Relaxed structures from a DFT study of the gas-phase insertion TaF5 + SiCl2 → Ta(SiCl2F)F4

They can include metastable forms and fragments. Learned potentials proposed many of the starting structures.

A free molecule (2 Cl, 5 F, 1 Si and 1 Ta atoms, singlet), relaxed in ωB97X-D3(BJ):
9
pbc="F F F"
Ta 0.269 -0.677 1.024
F 2.062 -0.737 1.479
F -1.142 -1.575 1.815
F -0.036 0.891 2.003
F 0.46 -1.947 -0.343
F -0.738 2.312 -0.67
Si -0.325 0.821 -1.035
Cl 1.326 0.917 -2.219
Cl -1.877 -0.005 -2.053

The reactants' complex (2 Cl, 5 F, 1 Si and 1 Ta atoms, singlet), relaxed in ωB97X-D3(BJ):
9
pbc="F F F"
Ta -0.173 -0.955 0.218
F 0.758 -2.503 0.564
F -0.976 0.986 -0.091
F 0.312 -0.824 -1.58
F -0.637 -0.601 1.998
F -1.842 -1.646 -0.177
Cl 0.672 2.616 -1.78
Si 0.148 2.371 0.204
Cl 1.738 0.557 0.643
